Relaxed structures from a DFT study of these cases:
- Mo(C6H6)2 adsorbed on a full inhibitor layer of bis(dimethylamino)dimethylsilane (bound by SiMe2(NMe2)2 → SiC4H12N* + C2H6N*; 1.3 per nm²) on bare W(110)
- the reaction Mo(C6H6)2 → C12H11Mo* + H* (by C-H scission) at a full inhibitor layer of bis(dimethylamino)dimethylsilane (bound by SiMe2(NMe2)2 → SiC4H12N* + C2H6N*; 1.3 per nm²) on bare W(110)
- Mo(C6H6)2 adsorbed on a full inhibitor layer of bis(dimethylamino)dimethylsilane (bound by SiMe2(NMe2)2 → SiC4H12N* + C2H6N*; 1.3 per nm²), less one molecule per cell, on bare W(110)
- the reaction Mo(C6H6)2 → C12H11Mo* + H* (by C-H scission) at a full inhibitor layer of bis(dimethylamino)dimethylsilane (bound by SiMe2(NMe2)2 → SiC4H12N* + C2H6N*; 1.3 per nm²), less one molecule per cell, on bare W(110)

They can include metastable forms and reference structures, such as a clean host or a free molecule. Learned potentials proposed many of the starting structures, and made any amorphous part.

A slab (C18H30MoN2SiW84), relaxed in r2SCAN+rVV10 with the first 42 atoms held:
136
Lattice="12.9382 0 0 -5.9863 11.47 0 0 0 25" pbc="T T F"
W 3.862 0.273 6
W 11.586 0.819 6
W 6.373 1.365 6
W 1.159 1.912 6
W 8.883 2.458 6
W 3.669 3.004 6
W -1.545 3.55 6
W 6.179 4.096 6
W 0.965 4.643 6
W 8.69 5.189 6
W 3.476 5.735 6
W -1.738 6.281 6
W 5.986 6.827 6
W 0.772 7.374 6
W 8.497 7.92 6
W 3.283 8.466 6
W -1.931 9.012 6
W 5.793 9.558 6
W 0.579 10.104 6
W -4.635 10.651 6
W 3.09 11.197 6
W 0 0 8.235
W 7.724 0.546 8.235
W 2.51 1.092 8.235
W 10.235 1.639 8.235
W 5.021 2.185 8.235
W -0.193 2.731 8.235
W 7.531 3.277 8.235
W 2.317 3.823 8.235
W 10.042 4.37 8.235
W 4.828 4.916 8.235
W -0.386 5.462 8.235
W 7.338 6.008 8.235
W 2.124 6.554 8.235
W -3.09 7.101 8.235
W 4.635 7.647 8.235
W -0.579 8.193 8.235
W 7.145 8.739 8.235
W 1.931 9.285 8.235
W -3.283 9.832 8.235
W 4.441 10.378 8.235
W -0.772 10.924 8.235
W -1.768 6.308 10.427
W 3.85 0.267 10.486
W 11.592 0.804 10.492
W 6.396 1.346 10.468
W 1.165 1.932 10.518
W 8.888 2.439 10.463
W 3.644 2.976 10.468
W -1.531 3.556 10.476
W 6.182 4.093 10.493
W 0.959 4.651 10.484
W 8.673 5.174 10.471
W 3.462 5.713 10.477
W 5.984 6.823 10.456
W 0.771 7.378 10.48
W 8.482 7.923 10.473
W 3.293 8.473 10.473
W -1.912 9.026 10.464
W 5.787 9.546 10.463
W 0.586 10.107 10.466
W -4.645 10.665 10.458
W 3.092 11.187 10.483
W 10.249 1.642 12.597
W 5.049 2.176 12.626
W 10.037 4.352 12.572
W 4.82 4.904 12.606
W -0.477 5.464 12.647
W 2.14 6.617 12.648
W -3.128 7.056 12.597
W 4.636 7.598 12.611
W -0.594 8.21 12.649
W 7.119 8.669 12.592
W 6.943 11.437 12.597
W 7.745 0.575 12.688
W -0.202 2.718 12.723
W 7.512 3.279 12.738
W 7.373 5.964 12.741
W 1.963 9.293 12.659
W -3.323 9.799 12.714
W -0.75 10.922 12.697
W 2.496 1.012 12.773
W 2.352 3.825 12.758
W 4.481 10.364 12.781
H -1.426 6.869 13.715
C 0.335 4.452 14.289
C 1.643 5.161 14.381
N 7.59 4.608 14.505
Mo 3.578 2.498 14.608
H 1.572 6.282 14.606
C -1.546 9.665 14.582
H 9.76 4.594 14.715
H -0.949 8.749 14.803
C -2.996 9.491 14.813
C -3.742 10.751 14.836
H 7.43 1.318 14.91
Si 2.666 10.453 14.874
H 5.539 4.62 15.03
C -0.897 10.91 14.971
N 4.508 10.485 15.058
H -4.786 10.648 15.117
H 10.75 1.113 15.209
C 2.693 4.521 15.214
C -0.008 3.47 15.271
C 8.824 4.654 15.303
H 4.617 8.384 15.336
H 0.107 10.808 15.339
H -1.043 3.16 15.374
H -3.341 8.63 15.378
H 12.196 0.172 15.521
C 2.893 0.444 15.462
C 6.517 4.606 15.513
H 3.504 5.196 15.482
H 6.146 9.242 15.522
C 4.29 0.476 15.599
C 8.032 0.663 15.574
C 11.111 0.194 15.676
C 5.071 9.297 15.726
H 8.848 1.284 15.938
H 8.901 5.598 15.859
H 8.851 3.815 16.012
H 2.462 8.217 16.039
H 6.568 3.701 16.138
H 2.274 0.963 16.185
C 0.929 3.09 16.236
C 2.245 3.573 16.22
H 6.602 5.489 16.161
C 2.101 9.229 16.221
H 1.011 9.185 16.261
H 7.369 0.434 16.416
H 4.753 1.057 16.401
H 10.905 0.224 16.756
H 4.905 9.349 16.81
H 0.626 2.419 17.034
H 2.878 3.416 17.094
H 2.458 9.563 17.203
